Relaxed surfaces of PtFe2 (I4/mmm)

Miller indices refer to the conventional cell with roughly a = 2.8 Å, c = 10.2 Å. A slab's termination, or an adsorbate's site, needn't be the most stable one. Unless it was free, the lattice is the bulk crystal's, which may come from another functional.

A (001) slab (6 Fe and 3 Pt atoms, net moment 19.6 μB), relaxed in r2SCAN with the first 3 atoms held:
9
Lattice="2.9012 0 0 0 2.9012 0 0 0 26.7058" pbc="T T F"
Pt 1.451 1.451 11.827
Fe 0 0 13.492
Fe 1.451 1.451 14.879
Pt 0 0 7.187
Fe 1.451 1.451 8.691
Fe 0 0 10.176
Pt 0 0 16.529
Fe 1.451 1.451 18.221
Fe 0 0 19.517
